Relaxed structures: P4/nmm PrOI(001) on P4mm BaTiO3(100)

1 cell of PrOI(001) on 1 of BaTiO3(100), with [010] along [010]; the film is strained by −1.6% and −3.1% in the plane and +5.3% along its normal. The learned potential PET-MAD placed the film on the substrate, for up to three pairs of terminations. DFT then relaxed up to 6 Å on each side of the interface, with the rest of the substrate held and the rest of the film rigid, and the same atoms of each slab alone.

The interface (5 Ba, 4 I, 19 O, 4 Pr and 5 Ti atoms), relaxed in r2SCAN+rVV10:
37
Lattice="3.9762 0 0 0 4.0379 0 0 0 51.2" pbc="T T F"
O 0.096 1.929 6.87
O 2.035 3.887 6.892
Ti 1.912 2.096 7.002
Ba 3.957 0.009 8.803
O 2.011 1.966 8.882
O 0.048 1.962 10.87
Ti 1.919 2.101 10.887
O 2.007 3.935 10.872
Ba 0 0.013 12.855
O 1.988 1.974 12.855
O 0 1.974 14.844
Ti 1.988 2.087 14.844
O 1.988 3.953 14.844
Ba 0 0.013 16.832
O 1.988 1.974 16.832
O 0 1.974 18.82
Ti 1.988 2.087 18.82
O 1.988 3.953 18.82
Ba 0 0.01 20.784
O 1.988 1.974 20.794
O 0 1.986 22.82
Ti 1.989 2.071 22.842
O 1.988 3.973 22.824
Ba 0 0.016 24.691
O 1.988 1.971 24.735
I 1.988 3.936 28.115
Pr 3.976 1.917 30.055
O 1.988 1.917 31.288
O 3.976 3.936 31.263
Pr 1.988 3.936 32.504
I 0 1.917 34.433
I 1.988 3.935 37.847
Pr 3.976 1.917 39.778
O 1.986 1.917 41.041
O 3.975 3.936 41.028
Pr 1.982 3.935 42.286
I 3.972 1.918 44.251

The strained slab of P4/nmm PrOI(001) alone (4 I, 4 O and 4 Pr atoms), relaxed in r2SCAN+rVV10:
12
Lattice="3.9762 0 0 0 4.0379 0 0 0 30.24" pbc="T T F"
I 1.987 3.933 7.104
Pr 3.975 1.915 9.035
O 3.975 3.934 10.248
O 1.987 1.915 10.271
Pr 1.987 3.934 11.484
I 3.976 1.915 13.413
I 1.987 3.933 16.827
Pr 3.975 1.914 18.758
O 1.986 1.915 20.021
O 3.974 3.934 20.009
Pr 1.981 3.933 21.266
I 3.971 1.916 23.232

The interface (5 Ba, 4 I, 19 O, 4 Pr and 5 Ti atoms), relaxed in r2SCAN+rVV10:
37
Lattice="3.9762 0 0 0 4.0379 0 0 0 50.4" pbc="T T F"
Ba 0.01 0.02 6.737
O 1.981 1.968 6.692
O 3.968 1.98 8.603
Ti 2.004 2.074 8.585
O 1.986 3.969 8.595
Ba 0.004 0.014 10.642
O 1.986 1.972 10.632
O 0 1.974 12.603
Ti 1.988 2.087 12.603
O 1.988 3.953 12.603
Ba 0 0.013 14.591
O 1.988 1.974 14.591
O 0 1.974 16.579
Ti 1.988 2.087 16.579
O 1.988 3.953 16.579
Ba 0 0.013 18.567
O 1.988 1.974 18.567
Ti 2.041 2.102 20.538
O 3.939 1.969 20.551
O 1.973 3.94 20.551
O 1.99 1.966 22.543
Ba 3.967 0.011 22.619
Ti 1.904 2.103 24.428
O 0.079 1.938 24.54
O 2.023 3.894 24.527
I 2.115 1.815 27.559
Pr 0.124 3.836 29.454
O 0.123 1.818 30.668
O 2.112 3.837 30.691
Pr 2.111 1.818 31.905
I 0.124 3.837 33.834
I 2.111 1.818 37.248
Pr 0.123 3.837 39.179
O 0.123 1.818 40.429
O 2.11 3.837 40.442
Pr 2.106 1.817 41.687
I 0.12 3.838 43.652
